Relaxed surfaces of Sb2CuS4Ag (P21/m)

Miller indices refer to the conventional cell with roughly a = 6.1 Å, b = 3.8 Å, c = 15.0 Å, beta = 92.0°. A slab's termination, or an adsorbate's site, needn't be the most stable one. Unless it was free, the lattice is the bulk crystal's, which may come from another functional.

A (012) slab (8 Ag, 8 Cu, 32 S and 16 Sb atoms), relaxed in r2SCAN+D4:
64
Lattice="6.142 0 0 -0.426 16.8312 0 0 0 27.648" pbc="T T F"
S 1.547 12.314 7.349
S 1.894 16.015 7.43
Sb 4.151 16.564 7.944
Ag 3.917 12.181 8.04
Sb 1.298 10.073 8.145
S 4.995 9.913 8.179
Cu 1.19 14.151 8.613
S 0.809 2.576 8.67
S 5.038 14.297 8.704
S 0.776 6.864 9.006
Sb 4.587 7.251 9.295
Sb 1.368 0.463 9.669
Cu 5.017 2.839 9.713
S 3.872 0.929 10.132
Ag 1.437 4.501 10.087
S 3.978 4.739 10.173
Ag 4.168 10.532 10.531
S 1.638 10.39 10.677
S 1.982 14.228 10.775
Sb 4.368 14.661 11.164
Sb 1.343 7.958 11.482
S 4.987 8.203 11.636
Cu 1.181 12.353 11.821
S 5.038 12.369 11.943
S 0.804 1.01 12.319
Cu 4.672 0.961 12.345
S 0.638 5.192 12.425
Sb 4.329 5.231 12.639
Sb 1.016 15.593 13.202
Ag 1.625 3.086 13.421
S 4.135 2.894 13.559
S 3.37 16.102 13.645
S 1.92 12.37 14.003
S 1.58 8.746 14.089
Ag 4.091 8.555 14.227
Sb 4.274 12.879 14.447
Sb 1.387 6.409 15.009
S 5.078 6.448 15.223
S 4.912 10.63 15.329
Cu 1.044 10.679 15.303
S 0.252 16.103 15.705
Cu 4.108 16.119 15.827
S 0.729 3.437 16.012
Sb 4.373 3.683 16.166
Sb 0.922 13.811 16.484
S 3.308 14.244 16.873
S 4.078 1.251 16.971
Ag 1.548 1.109 17.117
S 1.738 6.902 17.476
S 1.844 10.711 17.516
Ag 4.279 7.14 17.561
Cu 0.699 8.801 17.935
Sb 4.348 11.178 17.979
Sb 1.129 4.389 18.353
S 4.94 4.777 18.642
S 0.252 14.175 18.944
S 4.907 9.065 18.978
Cu 4.1 14.321 19.035
Sb 4.418 1.567 19.503
S 0.721 1.727 19.469
Ag 1.373 16.291 19.608
Sb 1.139 11.908 19.704
S 3.396 12.457 20.218
S 3.743 16.158 20.299

A (001) slab (2 Ag, 2 Cu, 8 S and 4 Sb atoms), relaxed in r2SCAN+D4 with the first 7 atoms held:
16
Lattice="3.8159 0 0 0 6.142 0 0 0 27.1532" pbc="T T F"
Sb 2.862 1.747 10.981
S 2.862 5.453 11.147
Ag 0.954 4.585 12.646
S 0.954 2.068 12.702
Cu 0.954 1.584 14.951
S 0.954 5.439 14.996
S 2.862 2.362 15.97
S 2.862 4.621 7.076
Ag 2.862 2.206 7.478
S 0.954 1.106 8.685
Sb 0.954 4.818 8.801
Sb 2.862 4.709 16.537
Sb 0.954 1.388 18.507
Cu 2.862 4.749 19.228
S 0.954 3.675 19.319
S 2.862 0.697 20.043

A (21-1) slab (10 Ag, 10 Cu, 40 S and 20 Sb atoms), relaxed in r2SCAN+D4 with the first 30 atoms held:
80
Lattice="9.7963 0 0 -3.2399 15.1424 0 0 0 27.1541" pbc="T T F"
Cu 3.601 2.88 11.421
S 6.512 6.727 11.473
S 2.399 13.042 11.591
S 7.11 10.738 11.672
Sb 2.012 6.958 11.94
Sb 0.468 14.695 12.013
S 1.627 1.951 12.145
S 5.808 14.168 12.639
Sb 6.966 1.425 12.771
Sb 5.422 9.161 12.844
S 0.325 5.381 13.112
S 5.035 3.077 13.193
S 0.922 9.392 13.311
Cu 3.834 13.239 13.363
Ag 5.57 5.496 13.532
Ag -1.108 10.949 13.622
Cu 0.628 3.205 13.792
S 3.539 7.052 13.843
S 4.137 11.063 14.042
S -0.573 13.367 13.961
Sb -0.961 7.284 14.311
Sb -2.504 15.02 14.383
S 8.45 2.276 14.515
S 2.835 14.494 15.009
Sb 3.993 1.75 15.141
Sb 2.45 9.486 15.214
S 7.148 5.707 15.482
S 2.062 3.403 15.563
S -2.05 9.718 15.681
Cu 0.861 13.565 15.733
Sb 7.944 6.551 7.409
S 1.896 13.673 8
S 6.169 4.917 8.126
Sb 3.254 0.514 8.275
S 1.068 2.176 8.441
S 6.946 8.612 8.434
S -0.064 6.464 9.005
S 5.355 12.931 8.962
S 0.343 10.253 9.071
Cu 0.377 12.403 9.156
Ag 1.346 4.438 9.306
Cu 6.394 3.197 9.472
Sb 4.965 6.712 9.587
Ag 4.481 10.859 9.642
Sb 3.514 14.377 9.65
S 4.692 1.744 9.801
S -0.96 14.019 10.063
Sb 0.065 1.132 10.386
Sb -1.225 8.927 10.354
S 3.292 5.067 10.753
S 8.005 2.891 10.946
Ag -1.136 5.351 11.039
S 3.85 9.026 10.965
Cu 6.302 12.718 10.989
Ag 1.705 10.649 11.154
Ag 2.757 5.796 16
Ag 5.598 11.094 16.115
Cu 7.956 3.727 16.166
S 0.612 7.419 16.189
S 6.253 13.554 16.208
S 1.17 11.378 16.401
Sb 7.637 0.17 16.768
Sb 5.687 7.518 16.801
S 5.421 2.425 17.091
S -0.23 14.701 17.353
Sb 0.948 2.068 17.504
Ag -0.02 5.586 17.512
Sb -0.503 9.733 17.567
Cu -1.932 13.248 17.682
Ag 3.116 12.007 17.848
Cu 4.085 4.042 17.998
S 4.119 6.192 18.083
S 4.526 9.981 18.149
S 8.904 3.513 18.192
S 7.313 7.833 18.72
S 3.394 14.269 18.713
Sb 4.447 0.789 18.879
S -1.708 11.528 19.028
S 2.566 2.771 19.154
Sb 6.314 9.893 19.745

A (21-1) slab (16 Ag, 16 Cu, 64 S and 32 Sb atoms), relaxed in r2SCAN+D4 with the first 32 atoms held:
128
Lattice="9.7963 0 0 -3.2399 15.1424 0 0 0 34.2646" pbc="T T F"
S 2.835 14.494 15.009
Sb 3.993 1.75 15.141
Sb 2.45 9.486 15.214
S 7.148 5.707 15.482
S 2.062 3.403 15.563
S -2.05 9.718 15.681
Cu 0.861 13.565 15.733
Ag 2.597 5.821 15.902
Ag 5.715 11.274 15.992
Cu 7.451 3.531 16.162
S 0.567 7.378 16.213
S 6.25 13.693 16.331
S 1.164 11.389 16.412
Sb 5.863 7.61 16.681
Sb 7.559 0.203 16.754
S 5.477 2.602 16.885
S -0.138 14.82 17.38
Sb 1.021 2.076 17.511
Sb -0.523 9.812 17.584
S 8.886 3.728 17.934
S 4.175 6.033 17.853
S 4.773 10.043 18.051
Cu -2.112 13.891 18.103
Ag -0.375 6.147 18.272
Ag 2.743 11.6 18.362
Cu 4.479 3.856 18.532
S 7.39 7.703 18.583
S 3.278 14.018 18.701
S -1.808 11.714 18.782
Sb 4.586 0.529 19.124
Sb 2.89 7.935 19.051
S 2.505 2.927 19.255
Sb 7.905 6.502 7.377
S 6.146 4.867 8.122
S 1.903 13.666 8.057
Sb 3.29 0.49 8.322
S 6.951 8.571 8.414
S 1.039 2.138 8.454
S -0.063 6.427 8.936
S 5.343 12.904 8.992
S 0.387 10.255 9.066
Ag 1.328 4.398 9.302
Cu 0.369 12.403 9.258
Cu 6.396 3.184 9.509
Sb 4.911 6.683 9.561
Ag 4.439 10.85 9.692
Sb 3.541 14.391 9.676
S 4.679 1.757 9.869
S -0.893 14.073 10.148
Sb -1.174 8.874 10.298
Sb 0.05 1.096 10.389
S 3.238 5.062 10.765
S 8.024 2.893 10.97
Ag -1.107 5.361 11
S 3.866 8.972 10.975
Cu 6.301 12.68 11.012
Ag 1.732 10.713 11.166
S 6.476 6.638 11.422
Cu 3.546 2.9 11.497
S 7.165 10.677 11.573
S 2.421 13.116 11.646
Sb 1.949 6.928 11.978
Sb 0.543 14.83 12.096
S 1.598 1.912 12.171
S 5.782 14.109 12.668
Sb 6.955 1.455 12.778
Sb 5.504 9.072 12.806
S 0.285 5.357 13.131
S 5.029 3.098 13.238
S 0.946 9.439 13.289
Cu 3.839 13.174 13.427
Ag 5.575 5.515 13.526
Ag -1.126 10.929 13.589
Cu 0.62 3.188 13.81
S 3.534 7.065 13.847
S -0.54 13.367 13.887
S 4.189 10.99 14.02
Sb -0.974 7.286 14.321
Sb -2.506 14.999 14.359
S 8.452 2.238 14.547
S 0.128 0.041 19.718
Sb 7.846 2.422 19.905
Sb 6.314 10.135 19.944
S 1.151 6.432 20.245
S 5.88 4.054 20.377
S 1.806 10.356 20.418
Cu 4.72 14.234 20.455
Ag 6.465 6.492 20.675
Ag -0.235 11.906 20.739
Cu 1.501 4.247 20.838
S 4.394 7.982 20.976
S 0.311 14.324 21.027
S 5.055 12.064 21.134
Sb 1.624 0.824 21.486
Sb -0.164 8.349 21.459
S -0.443 3.313 21.597
S 6.982 0.367 22.093
Sb 4.796 2.591 22.168
Sb 3.391 10.494 22.287
S 2.918 4.305 22.619
S 7.971 6.744 22.692
S -1.136 10.783 22.843
Cu 1.794 14.521 22.768
Ag 3.608 6.709 23.099
Cu -0.961 4.742 23.252
S 1.474 8.45 23.29
Ag 6.447 12.06 23.265
S -2.684 14.529 23.294
S 2.101 12.36 23.5
Sb 8.529 1.183 23.876
Sb 6.514 8.547 23.967
S 6.233 3.348 24.117
S 3.901 0.522 24.395
Sb 1.799 3.03 24.589
Ag 0.901 6.571 24.572
Sb 0.429 10.738 24.704
Cu -1.056 14.237 24.756
Cu 4.971 5.018 25.006
Ag 4.012 13.023 24.963
S 4.953 7.166 25.199
S -0.004 4.518 25.273
S 5.403 10.994 25.329
S 7.541 0.141 25.81
Sb 5.29 1.789 25.943
S -1.611 8.851 25.85
S -0.806 12.554 26.143
S 3.437 3.756 26.208
Sb 7.231 10.92 26.888

A (211) slab (10 Ag, 10 Cu, 40 S and 20 Sb atoms), relaxed in r2SCAN+D4 with the first 32 atoms held:
80
Lattice="9.7963 0 0 2.7057 15.2469 0 0 0 27.2216" pbc="T T F"
S 9.205 11.034 11.405
Cu 8.901 13.314 11.436
S 0.748 2.108 11.476
Ag 7.665 5.474 11.543
Sb 6.088 1.413 11.908
Sb 7.517 9.171 12.028
S 4.494 13.249 12.044
S 5.634 6.856 12.323
S 3.017 9.246 12.545
S 4.157 2.853 12.823
Sb 10.93 6.931 12.839
Sb 12.359 14.689 12.96
Ag 10.783 10.628 13.324
Cu 9.546 2.788 13.432
S 7.903 13.994 13.391
S 9.243 5.068 13.463
S 7.572 1.68 13.83
S 6.232 10.607 13.759
Cu 5.929 12.886 13.79
Ag 4.692 5.046 13.897
Sb 3.115 0.986 14.262
Sb 4.544 8.743 14.382
S 11.318 12.822 14.398
S 2.661 6.429 14.677
S 9.841 8.818 14.899
S 1.184 2.425 15.177
Sb 7.958 6.504 15.193
Sb 9.387 14.261 15.314
Ag 7.81 10.201 15.678
S 4.93 13.566 15.745
Cu 6.573 2.361 15.786
S 6.27 4.64 15.817
Sb 2.315 1.891 7.48
S 8.972 9.998 7.822
S 10.114 3.325 7.903
Sb 7.231 8.025 8.296
S 5.203 6.054 8.633
S 4.168 15.094 8.687
S 2.453 11.232 8.763
Ag 7.37 11.618 8.973
S 3.856 2.453 9.237
Cu 5.466 4.007 9.345
Ag 10.375 5.203 9.449
Sb 9.09 1.643 9.553
Sb 10.56 9.672 9.633
S 7.573 13.907 9.609
S 8.757 7.065 9.878
Cu 11.622 12.915 9.866
S 6.077 9.592 10.002
Sb 4.065 7.264 10.413
S 7.173 3.241 10.521
Sb 5.777 15.12 10.643
Ag 3.655 11.134 11
Cu 2.726 3.177 11.073
S 2.385 5.448 11.136
S 10.838 14.469 11.069
S 3.294 10.227 16.086
Cu 2.953 12.497 16.148
S 4.637 1.205 16.152
Ag 2.023 4.54 16.221
Sb 9.698 0.555 16.579
S 8.302 12.433 16.701
Sb 1.613 8.41 16.809
S 9.398 6.083 17.22
S 6.718 8.61 17.344
Cu 3.852 2.76 17.356
S 7.902 1.767 17.613
Sb 4.915 6.002 17.589
Sb 6.385 14.031 17.668
Ag 5.1 10.471 17.773
Cu 10.008 11.667 17.876
S 11.619 13.222 17.985
Ag 8.105 4.056 18.248
S 1.51 0.581 18.535
S 3.225 4.442 18.459
S 10.272 9.62 18.588
Sb 8.244 7.65 18.926
S 5.361 12.35 19.319
S 6.503 5.676 19.399
Sb 3.364 13.784 19.741

A (10-2) slab (6 Ag, 6 Cu, 24 S and 12 Sb atoms), relaxed in r2SCAN+D4:
48
Lattice="3.8159 0 0 0 19.1222 0 0 0 28.1288" pbc="T T F"
S 2.862 3.566 7.305
Cu 0.954 4.547 7.851
S 2.862 9.211 7.859
S 2.862 16.98 8.158
Sb 0.954 11.085 8.52
Ag 2.862 14.653 8.482
Sb 2.862 1.688 8.753
S 0.954 6.404 8.978
S 2.862 12.618 9.607
Sb 0.954 17.629 9.78
Sb 2.862 7.902 9.9
S 0.954 2.329 10.339
S 0.954 9.922 10.694
Ag 0.954 4.781 10.91
S 0.954 15.649 11.244
Cu 2.862 14.324 11.25
S 2.862 18.814 12.037
Cu 0.954 0.961 12.15
Ag 2.862 10.655 12.255
S 2.862 5.337 12.598
S 2.862 12.997 13.109
Sb 0.954 7.495 13.484
Sb 2.862 16.839 13.479
S 0.954 2.425 13.896
S 2.862 9.079 14.233
Sb 2.862 4.01 14.645
Sb 0.954 13.788 14.65
S 0.954 17.629 15.019
S 0.954 6.167 15.53
Ag 0.954 0.85 15.874
Cu 2.862 10.544 15.979
S 0.954 11.813 16.092
S 2.862 14.978 16.884
Cu 0.954 16.303 16.878
Ag 2.862 6.724 17.219
S 2.862 1.583 17.434
S 2.862 9.176 17.79
Sb 0.954 3.603 18.228
Sb 2.862 12.998 18.349
S 0.954 18.009 18.522
S 2.862 5.101 19.151
Sb 0.954 9.817 19.375
Sb 2.862 0.42 19.609
Ag 0.954 15.973 19.646
S 0.954 13.647 19.97
S 0.954 2.294 20.27
Cu 2.862 6.958 20.278
S 0.954 7.938 20.824

A (102) slab (6 Ag, 6 Cu, 24 S and 12 Sb atoms), relaxed in r2SCAN+D4:
48
Lattice="3.8159 0 0 0 19.6619 0 0 0 28.2892" pbc="T T F"
S 2.862 4.362 7.083
Ag 0.954 2.88 7.798
S 2.862 18.24 8.18
S 2.862 10.486 8.389
Sb 0.954 16.248 8.644
Cu 2.862 12.576 8.749
Sb 2.862 5.891 8.864
S 2.862 14.579 9.401
S 0.954 1.335 9.659
Sb 0.954 9.526 9.864
S 0.954 4.988 10.344
Sb 2.862 19.351 10.299
S 0.954 17.068 10.998
Cu 0.954 2.893 11.346
Ag 2.862 13.034 11.44
S 0.954 11.269 11.586
S 2.862 8.307 11.851
Ag 0.954 6.657 12.233
Cu 2.862 16.688 12.206
S 2.862 2.691 12.609
S 2.862 14.672 13.335
Sb 0.954 0.224 13.481
Sb 2.862 10.044 13.567
S 2.862 18.224 13.927
S 0.954 5.409 14.362
Sb 0.954 13.588 14.722
Sb 2.862 3.746 14.808
S 0.954 8.96 14.954
S 0.954 1.279 15.68
Cu 0.954 6.944 16.083
Ag 2.862 16.975 16.056
S 0.954 15.325 16.438
S 2.862 12.363 16.703
Ag 0.954 10.598 16.85
Cu 2.862 1.077 16.943
S 2.862 6.564 17.292
S 2.862 18.644 17.945
Sb 0.954 4.281 17.99
Sb 2.862 14.106 18.425
S 2.862 2.635 18.63
S 0.954 9.053 18.888
Sb 0.954 17.741 19.426
Cu 0.954 11.056 19.541
Sb 2.862 7.385 19.645
S 0.954 13.146 19.9
S 0.954 5.392 20.11
Ag 2.862 1.09 20.491
S 0.954 19.27 21.206

A (012) slab (8 Ag, 8 Cu, 32 S and 16 Sb atoms), relaxed in r2SCAN+D4:
64
Lattice="6.142 0 0 -0.426 16.8312 0 0 0 27.4778" pbc="T T F"
S 0.799 6.204 7.136
S 0.669 10.519 7.121
Sb 4.479 10.557 7.602
Cu 4.89 6.25 7.947
Sb 1.388 4.078 8.025
Ag 1.439 8.332 8.24
S 3.811 4.354 8.357
S 3.964 8.225 8.413
S 1.478 13.998 8.679
S 2.307 0.888 9.011
Sb 4.547 1.576 9.465
Sb 1.298 11.754 9.508
Ag 3.781 13.988 9.563
S 4.905 11.733 9.821
Cu 1.192 15.753 10.099
S 5.023 16 10.238
S 0.731 4.317 10.517
Cu 4.577 4.479 10.514
S 0.592 8.704 10.677
Sb 4.304 8.701 10.983
Sb 1.401 2.005 11.384
Ag 1.496 6.488 11.545
S 4.015 6.336 11.738
S 3.833 2.614 11.763
S 1.548 12.26 12.267
S 1.941 15.902 12.278
Ag 4.054 12.066 12.389
Sb 4.332 16.355 12.659
Sb 1.29 9.906 13.096
S 5.014 9.974 13.452
Cu 1.068 14.148 13.492
S 4.925 14.097 13.583
S 0.791 2.734 13.895
Cu 4.648 2.683 13.986
S 0.702 6.857 14.026
Sb 4.425 6.925 14.381
Sb 1.384 0.476 14.819
Ag 1.662 4.766 15.089
S 3.775 0.93 15.2
S 4.168 4.572 15.21
S 1.701 10.495 15.74
S 1.883 14.217 15.714
Ag 4.22 10.343 15.932
Sb 4.315 14.826 16.093
Sb 1.412 8.13 16.495
S 5.124 8.127 16.8
Cu 1.139 12.352 16.963
S 4.985 12.514 16.96
S 0.693 0.831 17.24
Cu 4.524 1.079 17.379
S 0.811 5.098 17.657
Ag 1.935 2.844 17.914
Sb 4.418 5.077 17.97
Sb 1.169 15.255 18.013
S 3.409 15.943 18.466
S 4.238 2.833 18.798
S 1.752 8.606 19.065
S 1.905 12.477 19.121
Ag 4.277 8.499 19.238
Cu 0.826 10.581 19.531
Sb 4.328 12.754 19.453
Sb 1.237 6.275 19.876
S 4.917 10.627 20.342
S 5.047 6.312 20.357

A (310) slab (12 Ag, 12 Cu, 48 S and 24 Sb atoms), relaxed in r2SCAN+D4:
96
Lattice="12.9913 0 0 -0.2014 15.0062 0 0 0 25.8481" pbc="T T F"
S 0.337 8.836 7.249
Sb 11.655 6.986 7.693
Sb 9.142 13.279 7.703
S 9.205 4.387 7.914
Ag 11.555 10.689 7.952
S 5.244 13.592 8.047
S 8.427 0.578 8.098
S 11.538 13.136 8.074
Sb 3.075 0.661 8.524
S 1.055 2.211 8.579
S 3.375 10.312 8.606
S 10.148 8.672 8.845
Cu 9.382 2.414 8.9
Sb 7.918 6.05 8.965
Cu 3.551 12.466 8.964
Sb 1.668 8.819 9.344
S 5.875 4.643 9.618
S 12.736 6.202 9.678
Sb 6.526 14.484 9.828
Ag 1.275 4.22 9.935
S 1.876 13.739 9.88
S 8.379 12.639 9.998
Ag 7.215 10.606 10.055
Cu 12.171 12.282 10.087
Sb 12.695 0.81 10.203
S 4.264 1.458 10.509
S 10.77 2.457 10.642
S 6.437 8.493 10.692
S -0.016 10.27 10.675
Cu 6.08 2.78 10.766
Sb 4.512 6.285 10.997
Ag 4.391 10.248 10.95
Sb 11.133 8.462 11.137
S 9.076 6.214 11.224
Ag 11.252 4.849 11.304
S 4.964 12.62 11.677
S 11.404 13.522 11.801
Sb 9.393 0.725 11.947
S 2.737 4.69 11.852
Cu 9.475 12.322 12.044
Sb 3.092 14.161 12.099
Cu 2.967 2.406 12.153
S 0.886 1.428 12.298
S 9.579 10.053 12.253
S 7.4 2.302 12.459
S 3.217 8.676 12.721
Sb 7.628 8.146 12.777
Ag 7.941 4.693 12.876
Ag 1.028 10.088 12.972
S 5.752 6.104 13.127
Sb 1.34 6.635 13.071
S 1.569 12.478 13.389
S 8.083 13.353 13.55
S 12.381 4.728 13.595
Sb 5.877 0.62 13.749
Cu 6.001 12.375 13.695
Cu 12.485 2.458 13.804
Sb 12.567 14.056 13.901
S 10.556 1.259 14.047
S 6.231 10.091 13.996
S 4.005 2.16 14.171
Ag 10.708 9.931 14.544
S -0.107 8.567 14.624
Sb 10.826 6.318 14.711
Ag 4.578 4.533 14.898
Sb 4.456 8.495 14.851
Cu 2.889 12 15.082
S 8.985 4.51 15.173
S 2.532 6.288 15.157
S 11.19 12.323 15.206
S 4.705 13.322 15.339
Sb 9.265 13.97 15.645
S 0.59 2.142 15.85
Cu 9.789 2.498 15.761
Ag 1.754 4.174 15.793
Ag 7.694 10.561 15.913
Sb 2.443 0.296 16.02
S 7.093 1.041 15.968
S 9.224 8.579 16.171
S 3.093 10.138 16.23
Sb 7.301 5.962 16.504
Cu 5.418 2.315 16.884
Sb 1.05 8.73 16.883
Cu 12.577 12.367 16.948
S 11.812 6.109 17.003
S 5.593 4.469 17.242
S 7.914 12.57 17.269
Sb 5.894 14.119 17.325
S 0.542 14.203 17.75
S 3.724 1.188 17.801
S 10.422 1.645 17.774
Ag 10.405 4.092 17.896
S 12.755 10.393 17.934
Sb 12.818 1.502 18.145
Sb 10.305 7.794 18.155
S 8.631 5.945 18.6
